Relaxed surfaces of ZnIn2GeN4 (I-42m)

Miller indices refer to the conventional cell with roughly a = 4.8 Å, c = 9.5 Å. A slab's termination, or an adsorbate's site, needn't be the most stable one. Unless it was free, the lattice is the bulk crystal's, which may come from another functional.

A (102) slab (6 Ge, 12 In, 24 N and 6 Zn atoms), relaxed in r2SCAN:
48
Lattice="4.7743 0 0 0 13.3956 0 0 0 23.0289" pbc="T T F"
N 3.485 6.587 7.138
N 3.534 10.192 7.315
N 3.348 13.211 7.349
N 3.741 3.353 7.428
In 2.557 8.367 7.417
In 2.518 1.719 7.502
Zn 2.609 4.946 7.557
Ge 2.576 11.632 7.663
N 1.086 4.802 8.946
In 4.738 6.628 8.867
N 1.196 11.604 8.878
N 1.079 1.779 9.047
Ge 4.746 3.302 8.974
Zn 4.768 9.948 8.982
In 4.772 13.366 8.986
N 1.228 8.352 9.139
N 3.643 3.231 10.525
N 3.424 9.813 10.612
Zn 2.37 1.604 10.735
In 2.365 4.954 10.677
N 3.489 6.783 10.693
Ge 2.346 8.267 10.662
In 2.346 11.657 10.753
N 3.645 13.346 10.829
N 1.258 8.232 12.2
N 1.101 1.399 12.336
Zn 4.757 6.578 12.294
In 4.733 9.921 12.276
In 4.752 3.228 12.352
N 1.037 11.765 12.417
Ge 4.733 13.311 12.367
N 1.256 4.951 12.504
N 3.615 13.226 13.89
N 3.466 6.403 13.982
In 2.385 8.211 14.043
Zn 2.381 11.63 14.047
N 3.473 3.38 14.083
Ge 2.359 4.88 14.055
In 2.351 1.554 14.162
N 3.583 9.973 14.151
Ge 0.189 9.946 15.366
Zn 0.222 3.236 15.472
In 0.131 6.463 15.527
N 1.354 4.829 15.601
In 0.17 13.211 15.612
N 0.961 8.366 15.68
N 1.147 11.386 15.714
N 1.098 1.595 15.891

A (102) slab with CO added as an adsorbate (1 C, 12 Ge, 24 In, 48 N, 1 O and 12 Zn atoms), relaxed in r2SCAN with the first 48 atoms held:
98
Lattice="9.5486 0 0 0 13.3956 0 0 0 23.0289" pbc="T T F"
N 3.485 6.587 5.888
N 8.259 6.587 5.888
N 3.534 10.192 6.065
N 8.309 10.192 6.065
N 3.348 13.211 6.099
N 8.123 13.211 6.099
N 3.741 3.353 6.178
N 8.515 3.353 6.178
In 2.557 8.367 6.167
In 7.331 8.367 6.167
In 2.518 1.719 6.252
In 7.292 1.719 6.252
Zn 2.609 4.946 6.307
Zn 7.384 4.946 6.307
Ge 2.576 11.632 6.413
Ge 7.35 11.632 6.413
In 4.738 6.628 7.617
In 9.512 6.628 7.617
N 1.196 11.604 7.628
N 5.97 11.604 7.628
Ge 4.746 3.302 7.724
Ge 9.521 3.302 7.724
N 1.086 4.802 7.696
N 5.86 4.802 7.696
Zn 4.768 9.948 7.732
Zn 9.542 9.948 7.732
In 4.772 13.366 7.736
In 9.546 13.366 7.736
N 1.079 1.779 7.797
N 5.853 1.779 7.797
N 1.228 8.352 7.889
N 6.002 8.352 7.889
N 3.643 3.231 9.275
N 8.418 3.231 9.275
In 2.365 4.954 9.427
In 7.139 4.954 9.427
N 3.489 6.783 9.443
N 8.263 6.783 9.443
Ge 2.346 8.267 9.412
Ge 7.12 8.267 9.412
N 3.424 9.813 9.362
N 8.199 9.813 9.362
Zn 2.37 1.604 9.485
Zn 7.144 1.604 9.485
In 2.346 11.657 9.503
In 7.121 11.657 9.503
N 3.645 13.346 9.579
N 8.42 13.346 9.579
N 1.247 8.225 10.942
Zn 4.775 6.604 11.05
N 6.045 8.238 10.958
In 4.719 9.91 11.044
In 9.494 9.911 11.034
N 1.096 1.401 11.087
N 5.885 1.384 11.075
In 4.809 3.226 11.065
In 9.508 3.221 11.098
Zn 9.514 6.599 11.122
Ge 4.729 13.304 11.115
Ge 9.504 13.306 11.118
N 1.031 11.761 11.163
N 5.802 11.761 11.163
N 1.251 4.934 11.264
N 6.051 4.972 11.263
Ge 2.498 4.874 12.65
N 3.613 13.228 12.641
N 8.389 13.243 12.647
N 3.498 6.419 12.683
N 3.536 3.358 12.788
N 8.204 3.409 12.826
Ge 7.104 4.937 12.849
In 2.319 8.176 12.815
In 7.123 8.209 12.834
Zn 2.376 11.626 12.799
Zn 7.132 11.639 12.797
In 7.104 1.55 12.9
In 2.369 1.566 12.889
N 8.273 6.418 12.858
N 3.547 9.95 12.904
N 8.314 10.003 12.891
Ge 4.921 9.921 14.129
Ge 0.171 10.013 14.083
Zn 0.093 3.202 14.152
Zn 5.045 3.238 14.244
N 1.388 4.821 14.192
N 6.079 4.873 14.369
In 4.731 6.44 14.444
N 5.666 8.329 14.446
N 0.878 8.417 14.367
In 4.94 13.192 14.369
In 0.178 13.278 14.362
N 5.893 11.361 14.464
N 1.131 11.45 14.461
N 5.877 1.577 14.645
N 1.114 1.68 14.624
In 9.32 6.637 14.746
C 1.695 5.542 15.243
O 2.76 6.004 15.679

A (102) slab with CO added as an adsorbate (1 C, 12 Ge, 24 In, 48 N, 1 O and 12 Zn atoms), relaxed in r2SCAN with the first 48 atoms held:
98
Lattice="9.5486 0 0 0 13.3956 0 0 0 23.0289" pbc="T T F"
N 3.485 6.587 5.888
N 8.259 6.587 5.888
N 3.534 10.192 6.065
N 8.309 10.192 6.065
N 3.348 13.211 6.099
N 8.123 13.211 6.099
N 3.741 3.353 6.178
N 8.515 3.353 6.178
In 2.557 8.367 6.167
In 7.331 8.367 6.167
In 2.518 1.719 6.252
In 7.292 1.719 6.252
Zn 2.609 4.946 6.307
Zn 7.384 4.946 6.307
Ge 2.576 11.632 6.413
Ge 7.35 11.632 6.413
In 4.738 6.628 7.617
In 9.512 6.628 7.617
N 1.196 11.604 7.628
N 5.97 11.604 7.628
Ge 4.746 3.302 7.724
Ge 9.521 3.302 7.724
N 1.086 4.802 7.696
N 5.86 4.802 7.696
Zn 4.768 9.948 7.732
Zn 9.542 9.948 7.732
In 4.772 13.366 7.736
In 9.546 13.366 7.736
N 1.079 1.779 7.797
N 5.853 1.779 7.797
N 1.228 8.352 7.889
N 6.002 8.352 7.889
N 3.643 3.231 9.275
N 8.418 3.231 9.275
In 2.365 4.954 9.427
In 7.139 4.954 9.427
N 3.489 6.783 9.443
N 8.263 6.783 9.443
Ge 2.346 8.267 9.412
Ge 7.12 8.267 9.412
N 3.424 9.813 9.362
N 8.199 9.813 9.362
Zn 2.37 1.604 9.485
Zn 7.144 1.604 9.485
In 2.346 11.657 9.503
In 7.121 11.657 9.503
N 3.645 13.346 9.579
N 8.42 13.346 9.579
N 1.243 8.227 10.939
Zn 4.796 6.6 11.046
N 6.051 8.239 10.96
In 4.729 9.913 11.039
In 9.478 9.902 11.047
N 1.093 1.397 11.091
N 5.89 1.391 11.085
In 4.797 3.228 11.076
In 9.501 3.215 11.105
Zn 9.505 6.604 11.084
Ge 4.735 13.306 11.117
Ge 9.502 13.301 11.12
N 1.022 11.753 11.162
N 5.811 11.764 11.17
N 1.224 4.94 11.257
N 6.066 4.949 11.261
Ge 2.481 4.911 12.626
N 3.528 6.42 12.612
N 3.612 13.227 12.639
N 8.391 13.231 12.657
N 3.506 3.381 12.789
N 8.256 6.412 12.809
In 2.374 8.181 12.775
Zn 2.371 11.625 12.788
Zn 7.139 11.612 12.815
In 2.378 1.571 12.885
In 7.121 1.555 12.914
N 8.25 3.421 12.875
Ge 7.094 4.925 12.86
In 7.059 8.17 12.883
N 8.307 9.949 12.922
N 3.546 9.967 12.889
Ge 4.897 9.881 14.143
Ge 0.172 9.975 14.1
Zn 0.148 3.209 14.204
Zn 5.043 3.236 14.243
N 1.542 5.026 14.278
N 6.062 4.88 14.358
N 5.558 8.25 14.444
N 0.949 8.397 14.388
In 4.949 13.163 14.362
In 0.194 13.269 14.362
In 4.562 6.329 14.536
In 9.522 6.555 14.515
N 5.885 11.32 14.465
N 1.126 11.424 14.455
N 5.861 1.563 14.631
N 1.147 1.67 14.643
C 2.292 5.576 15.291
O 1.708 6.082 16.255

A (102) slab with CO added as an adsorbate (1 C, 12 Ge, 24 In, 48 N, 1 O and 12 Zn atoms), relaxed in r2SCAN with the first 48 atoms held:
98
Lattice="9.5486 0 0 0 13.3956 0 0 0 23.0289" pbc="T T F"
N 3.485 6.587 5.888
N 8.259 6.587 5.888
N 3.534 10.192 6.065
N 8.309 10.192 6.065
N 3.348 13.211 6.099
N 8.123 13.211 6.099
N 3.741 3.353 6.178
N 8.515 3.353 6.178
In 2.557 8.367 6.167
In 7.331 8.367 6.167
In 2.518 1.719 6.252
In 7.292 1.719 6.252
Zn 2.609 4.946 6.307
Zn 7.384 4.946 6.307
Ge 2.576 11.632 6.413
Ge 7.35 11.632 6.413
In 4.738 6.628 7.617
In 9.512 6.628 7.617
N 1.196 11.604 7.628
N 5.97 11.604 7.628
Ge 4.746 3.302 7.724
Ge 9.521 3.302 7.724
N 1.086 4.802 7.696
N 5.86 4.802 7.696
Zn 4.768 9.948 7.732
Zn 9.542 9.948 7.732
In 4.772 13.366 7.736
In 9.546 13.366 7.736
N 1.079 1.779 7.797
N 5.853 1.779 7.797
N 1.228 8.352 7.889
N 6.002 8.352 7.889
N 3.643 3.231 9.275
N 8.418 3.231 9.275
In 2.365 4.954 9.427
In 7.139 4.954 9.427
N 3.489 6.783 9.443
N 8.263 6.783 9.443
Ge 2.346 8.267 9.412
Ge 7.12 8.267 9.412
N 3.424 9.813 9.362
N 8.199 9.813 9.362
Zn 2.37 1.604 9.485
Zn 7.144 1.604 9.485
In 2.346 11.657 9.503
In 7.121 11.657 9.503
N 3.645 13.346 9.579
N 8.42 13.346 9.579
N 1.256 8.232 10.941
Zn 4.79 6.617 11.017
N 6.065 8.231 10.971
In 4.726 9.893 11.042
In 9.501 9.915 11.041
N 1.092 1.384 11.062
N 5.869 1.4 11.111
In 9.494 3.189 11.094
N 1.126 4.982 11.148
Zn 9.453 6.656 11.101
Ge 4.734 13.294 11.121
Ge 9.506 13.274 11.109
In 4.784 3.235 11.16
N 1.056 11.757 11.174
N 5.801 11.754 11.161
N 6.045 4.948 11.289
Ge 2.263 5.032 12.541
N 3.449 6.433 12.644
N 8.393 13.186 12.612
N 3.651 13.221 12.681
Ge 7.209 4.915 12.824
N 8.356 6.373 12.807
In 2.285 8.205 12.849
In 7.226 8.155 12.835
Zn 2.377 11.601 12.846
Zn 7.15 11.585 12.794
In 2.267 1.428 12.886
In 7.173 1.522 12.884
N 3.293 3.429 12.863
N 8.286 3.38 12.863
N 3.559 9.944 12.904
N 8.355 9.964 12.91
Ge 0.197 9.903 14.136
Ge 4.949 9.891 14.103
In 4.871 6.396 14.238
Zn 0.171 3.225 14.259
C 2.948 3.746 14.257
N 1.811 4.521 14.288
N 6.202 4.854 14.367
N 0.864 8.284 14.42
N 5.7 8.297 14.391
In 0.087 13.17 14.402
In 4.997 13.179 14.402
N 5.92 11.324 14.451
N 1.121 11.38 14.486
N 1.04 1.562 14.605
N 6.224 1.366 14.774
Zn 5.615 3.127 14.847
In 9.305 6.433 14.981
O 3.619 3.377 15.234

A (102) slab with CO added as an adsorbate (1 C, 12 Ge, 24 In, 48 N, 1 O and 12 Zn atoms), relaxed in r2SCAN with the first 48 atoms held:
98
Lattice="9.5486 0 0 0 13.3956 0 0 0 23.0289" pbc="T T F"
N 3.485 6.587 5.888
N 8.259 6.587 5.888
N 3.534 10.192 6.065
N 8.309 10.192 6.065
N 3.348 13.211 6.099
N 8.123 13.211 6.099
N 3.741 3.353 6.178
N 8.515 3.353 6.178
In 2.557 8.367 6.167
In 7.331 8.367 6.167
In 2.518 1.719 6.252
In 7.292 1.719 6.252
Zn 2.609 4.946 6.307
Zn 7.384 4.946 6.307
Ge 2.576 11.632 6.413
Ge 7.35 11.632 6.413
In 4.738 6.628 7.617
In 9.512 6.628 7.617
N 1.196 11.604 7.628
N 5.97 11.604 7.628
Ge 4.746 3.302 7.724
Ge 9.521 3.302 7.724
N 1.086 4.802 7.696
N 5.86 4.802 7.696
Zn 4.768 9.948 7.732
Zn 9.542 9.948 7.732
In 4.772 13.366 7.736
In 9.546 13.366 7.736
N 1.079 1.779 7.797
N 5.853 1.779 7.797
N 1.228 8.352 7.889
N 6.002 8.352 7.889
N 3.643 3.231 9.275
N 8.418 3.231 9.275
In 2.365 4.954 9.427
In 7.139 4.954 9.427
N 3.489 6.783 9.443
N 8.263 6.783 9.443
Ge 2.346 8.267 9.412
Ge 7.12 8.267 9.412
N 3.424 9.813 9.362
N 8.199 9.813 9.362
Zn 2.37 1.604 9.485
Zn 7.144 1.604 9.485
In 2.346 11.657 9.503
In 7.121 11.657 9.503
N 3.645 13.346 9.579
N 8.42 13.346 9.579
N 1.246 8.228 10.945
Zn 4.768 6.585 11.041
N 6.05 8.233 10.97
In 4.727 9.912 11.037
In 9.505 9.929 11.038
N 1.107 1.398 11.092
N 5.869 1.397 11.075
In 4.748 3.226 11.097
In 9.533 3.223 11.092
Zn 9.523 6.57 11.076
Ge 4.726 13.309 11.115
Ge 9.507 13.313 11.119
N 6.025 4.949 11.244
N 1.036 11.77 11.164
N 5.799 11.763 11.156
N 1.257 4.945 11.253
N 3.617 13.223 12.639
N 8.381 13.243 12.641
N 3.479 6.372 12.734
In 2.391 8.156 12.744
N 3.491 3.383 12.832
N 8.243 3.377 12.816
Ge 2.351 4.868 12.801
Ge 7.132 4.884 12.773
N 8.268 6.389 12.757
In 7.194 8.218 12.827
Zn 2.349 11.644 12.816
Zn 7.125 11.649 12.774
In 2.372 1.557 12.912
In 7.103 1.559 12.895
N 3.535 9.96 12.906
N 8.351 10.019 12.879
Ge 4.937 9.942 14.102
Zn 0.22 3.198 14.183
Zn 5.009 3.242 14.227
Ge 0.031 10.198 14.235
In 4.921 6.451 14.274
N 0.95 8.521 14.293
N 1.387 4.773 14.356
N 6.169 4.83 14.353
N 5.708 8.364 14.4
N 5.899 11.381 14.445
In 4.937 13.213 14.368
In 0.135 13.323 14.384
In 9.438 6.122 14.536
N 1.145 11.531 14.494
N 5.879 1.594 14.644
N 1.159 1.637 14.669
C 0.108 8.133 15.23
O 8.888 9.071 15.697

A (102) slab with CO added as an adsorbate (1 C, 12 Ge, 24 In, 48 N, 1 O and 12 Zn atoms), relaxed in r2SCAN with the first 48 atoms held:
98
Lattice="9.5486 0 0 0 13.3956 0 0 0 23.0289" pbc="T T F"
N 3.485 6.587 5.888
N 8.259 6.587 5.888
N 3.534 10.192 6.065
N 8.309 10.192 6.065
N 3.348 13.211 6.099
N 8.123 13.211 6.099
N 3.741 3.353 6.178
N 8.515 3.353 6.178
In 2.557 8.367 6.167
In 7.331 8.367 6.167
In 2.518 1.719 6.252
In 7.292 1.719 6.252
Zn 2.609 4.946 6.307
Zn 7.384 4.946 6.307
Ge 2.576 11.632 6.413
Ge 7.35 11.632 6.413
In 4.738 6.628 7.617
In 9.512 6.628 7.617
N 1.196 11.604 7.628
N 5.97 11.604 7.628
Ge 4.746 3.302 7.724
Ge 9.521 3.302 7.724
N 1.086 4.802 7.696
N 5.86 4.802 7.696
Zn 4.768 9.948 7.732
Zn 9.542 9.948 7.732
In 4.772 13.366 7.736
In 9.546 13.366 7.736
N 1.079 1.779 7.797
N 5.853 1.779 7.797
N 1.228 8.352 7.889
N 6.002 8.352 7.889
N 3.643 3.231 9.275
N 8.418 3.231 9.275
In 2.365 4.954 9.427
In 7.139 4.954 9.427
N 3.489 6.783 9.443
N 8.263 6.783 9.443
Ge 2.346 8.267 9.412
Ge 7.12 8.267 9.412
N 3.424 9.813 9.362
N 8.199 9.813 9.362
Zn 2.37 1.604 9.485
Zn 7.144 1.604 9.485
In 2.346 11.657 9.503
In 7.121 11.657 9.503
N 3.645 13.346 9.579
N 8.42 13.346 9.579
N 6.033 8.228 10.949
Zn 4.754 6.591 11.043
Zn 9.53 6.592 11.043
N 1.262 8.229 10.955
In 4.735 9.924 11.029
In 9.505 9.922 11.032
N 1.096 1.4 11.09
N 5.846 1.4 11.102
In 4.739 3.234 11.079
In 9.539 3.234 11.096
Ge 9.522 13.297 11.111
N 1.047 11.76 11.171
N 5.813 11.767 11.159
Ge 4.704 13.286 11.16
N 6.02 4.948 11.26
N 1.259 4.954 11.257
In 7.202 1.518 12.736
N 3.476 6.396 12.747
N 8.235 6.402 12.738
N 3.64 13.239 12.684
N 8.409 13.197 12.653
N 3.431 3.353 12.815
N 8.225 3.378 12.832
Ge 2.344 4.896 12.807
Ge 7.129 4.892 12.798
In 2.395 8.22 12.798
In 7.168 8.231 12.786
Zn 2.408 11.63 12.803
Zn 7.09 11.663 12.849
In 2.328 1.499 12.935
N 3.603 9.964 12.908
N 8.36 9.989 12.901
Zn 4.859 3.453 14.112
Ge 0.185 9.939 14.117
Ge 5.016 9.995 14.108
Zn 0.211 3.251 14.223
N 1.344 4.833 14.35
In 0.126 6.476 14.287
In 4.917 6.532 14.299
N 6.129 4.856 14.367
N 0.968 8.363 14.436
N 5.776 8.402 14.448
N 5.863 11.497 14.427
In 0.189 13.174 14.409
N 1.167 11.364 14.475
N 1.034 1.601 14.633
N 5.952 1.73 14.617
In 4.32 12.992 14.902
C 6.604 1.807 15.651
O 7.202 1.839 16.65

A (102) slab (12 Ge, 24 In, 48 N and 12 Zn atoms), relaxed in r2SCAN with the first 48 atoms held:
96
Lattice="9.5486 0 0 0 13.3956 0 0 0 23.0289" pbc="T T F"
N 3.485 6.587 5.888
N 8.259 6.587 5.888
N 3.534 10.192 6.065
N 8.309 10.192 6.065
N 3.348 13.211 6.099
N 8.123 13.211 6.099
N 3.741 3.353 6.178
N 8.515 3.353 6.178
In 2.557 8.367 6.167
In 7.331 8.367 6.167
In 2.518 1.719 6.252
In 7.292 1.719 6.252
Zn 2.609 4.946 6.307
Zn 7.384 4.946 6.307
Ge 2.576 11.632 6.413
Ge 7.35 11.632 6.413
In 4.738 6.628 7.617
In 9.512 6.628 7.617
N 1.196 11.604 7.628
N 5.97 11.604 7.628
Ge 4.746 3.302 7.724
Ge 9.521 3.302 7.724
N 1.086 4.802 7.696
N 5.86 4.802 7.696
Zn 4.768 9.948 7.732
Zn 9.542 9.948 7.732
In 4.772 13.366 7.736
In 9.546 13.366 7.736
N 1.079 1.779 7.797
N 5.853 1.779 7.797
N 1.228 8.352 7.889
N 6.002 8.352 7.889
N 3.643 3.231 9.275
N 8.418 3.231 9.275
In 2.365 4.954 9.427
In 7.139 4.954 9.427
N 3.489 6.783 9.443
N 8.263 6.783 9.443
Ge 2.346 8.267 9.412
Ge 7.12 8.267 9.412
N 3.424 9.813 9.362
N 8.199 9.813 9.362
Zn 2.37 1.604 9.485
Zn 7.144 1.604 9.485
In 2.346 11.657 9.503
In 7.121 11.657 9.503
N 3.645 13.346 9.579
N 8.42 13.346 9.579
N 6.033 8.232 10.95
Zn 4.757 6.58 11.044
Zn 9.531 6.58 11.042
N 1.259 8.232 10.951
In 4.734 9.921 11.026
In 9.508 9.921 11.025
N 1.102 1.399 11.086
N 5.876 1.4 11.087
In 4.751 3.229 11.102
In 9.526 3.228 11.102
Ge 4.733 13.312 11.117
Ge 9.508 13.311 11.117
N 1.038 11.765 11.168
N 5.813 11.765 11.167
N 1.255 4.951 11.254
N 6.03 4.952 11.253
N 3.617 13.227 12.642
N 8.391 13.227 12.641
N 3.465 6.405 12.73
N 8.242 6.405 12.731
N 3.472 3.382 12.834
N 8.248 3.382 12.834
Ge 2.358 4.881 12.806
Ge 7.134 4.882 12.803
In 2.385 8.214 12.794
In 7.161 8.214 12.792
Zn 2.383 11.631 12.798
Zn 7.155 11.632 12.798
In 2.352 1.555 12.912
In 7.126 1.556 12.911
N 3.586 9.975 12.902
N 8.359 9.976 12.902
Ge 0.191 9.949 14.116
Ge 4.966 9.948 14.118
Zn 0.225 3.236 14.222
Zn 4.998 3.238 14.221
In 0.134 6.464 14.276
In 4.907 6.465 14.273
N 1.357 4.83 14.356
N 6.13 4.83 14.351
N 0.962 8.369 14.432
N 5.74 8.369 14.432
In 0.172 13.213 14.363
In 4.947 13.213 14.364
N 1.15 11.388 14.467
N 5.924 11.389 14.467
N 1.102 1.597 14.643
N 5.876 1.598 14.642

A (102) slab (5 Ge, 10 In, 20 N and 5 Zn atoms), relaxed in RPBE:
40
Lattice="4.868 0 0 0 13.6495 0 0 0 21.4819" pbc="T T F"
N 3.564 6.73 7.106
N 3.599 10.384 7.304
N 3.428 13.437 7.325
N 3.792 3.393 7.403
In 2.605 8.531 7.433
In 2.569 1.712 7.502
Zn 2.687 5.047 7.499
Ge 2.62 11.84 7.687
N 1.08 4.893 8.921
In 4.81 6.768 8.897
N 1.219 11.818 8.931
Ge 4.822 3.356 8.977
In 4.853 13.593 9.032
N 1.082 1.799 9.061
Zn 4.842 10.129 9.074
N 1.243 8.505 9.172
N 3.71 3.301 10.581
In 2.396 5.053 10.639
Zn 2.428 1.616 10.741
N 3.522 6.903 10.75
Ge 2.375 8.441 10.741
N 3.522 9.98 10.732
In 2.396 11.829 10.843
N 3.71 13.581 10.901
N 1.243 8.377 12.31
N 1.082 1.434 12.421
In 4.853 3.289 12.45
Zn 4.842 6.753 12.408
Ge 4.822 13.527 12.504
N 1.219 5.065 12.55
In 4.81 10.114 12.585
N 1.08 11.99 12.56
Ge 2.62 5.042 13.795
In 2.569 1.521 13.98
In 2.605 8.351 14.049
Zn 2.687 11.836 13.982
N 3.792 13.49 14.079
N 3.428 3.445 14.157
N 3.599 6.498 14.178
N 3.564 10.153 14.376

A (102) slab with H added as an adsorbate (10 Ge, 1 H, 20 In, 40 N and 10 Zn atoms), relaxed in RPBE with the first 48 atoms held:
81
Lattice="9.736 0 0 0 13.6495 0 0 0 21.4819" pbc="T T F"
N 3.564 6.73 5.856
N 8.432 6.73 5.856
N 3.599 10.384 6.054
N 8.467 10.384 6.054
N 3.428 13.437 6.075
N 8.296 13.437 6.075
N 3.792 3.393 6.153
N 8.659 3.393 6.153
Zn 2.687 5.047 6.249
Zn 7.555 5.047 6.249
In 2.605 8.531 6.183
In 7.473 8.531 6.183
In 2.569 1.712 6.252
In 7.437 1.712 6.252
Ge 2.62 11.84 6.437
Ge 7.488 11.84 6.437
In 4.81 6.768 7.647
In 9.678 6.768 7.647
Ge 4.822 3.356 7.727
Ge 9.69 3.356 7.727
N 1.08 4.893 7.671
N 5.948 4.893 7.671
N 1.219 11.818 7.681
N 6.087 11.818 7.681
N 1.082 1.799 7.811
N 5.95 1.799 7.811
Zn 4.842 10.129 7.824
Zn 9.71 10.129 7.824
In 4.853 13.593 7.782
In 9.721 13.593 7.782
N 1.243 8.505 7.922
N 6.111 8.505 7.922
N 3.71 3.301 9.331
N 8.578 3.301 9.331
In 2.396 5.053 9.389
In 7.264 5.053 9.389
Zn 2.428 1.616 9.491
Zn 7.296 1.616 9.491
N 3.522 6.903 9.5
N 8.39 6.903 9.5
Ge 2.375 8.441 9.491
Ge 7.243 8.441 9.491
N 3.522 9.98 9.482
N 8.39 9.98 9.482
In 2.396 11.829 9.593
In 7.264 11.829 9.593
N 3.71 13.581 9.651
N 8.578 13.581 9.651
Zn 9.693 6.732 11.149
N 1.23 8.396 11.061
N 6.11 8.365 11.075
N 1.092 1.429 11.177
N 5.95 1.422 11.183
In 4.856 3.28 11.194
In 9.723 3.286 11.199
Zn 4.846 6.732 11.15
In 4.849 10.11 11.245
N 1.233 5.068 11.316
N 6.089 5.061 11.312
In 9.632 10.115 11.332
N 1.055 11.976 11.305
N 5.941 11.981 11.331
Ge 4.815 13.528 11.258
Ge 9.679 13.542 11.252
Ge 2.626 5.018 12.567
Ge 7.491 5.03 12.557
Zn 7.566 11.842 12.749
Zn 2.569 11.943 12.672
In 2.548 1.524 12.773
In 7.418 1.52 12.764
In 2.501 8.235 12.783
In 7.478 8.328 12.817
N 3.79 13.48 12.849
N 8.665 13.493 12.835
N 3.451 3.433 12.924
N 8.305 3.436 12.912
N 8.483 6.487 12.933
N 3.616 6.483 12.976
N 3.425 10.144 13.017
N 8.42 10.143 13.149
H 4.004 10.197 13.865
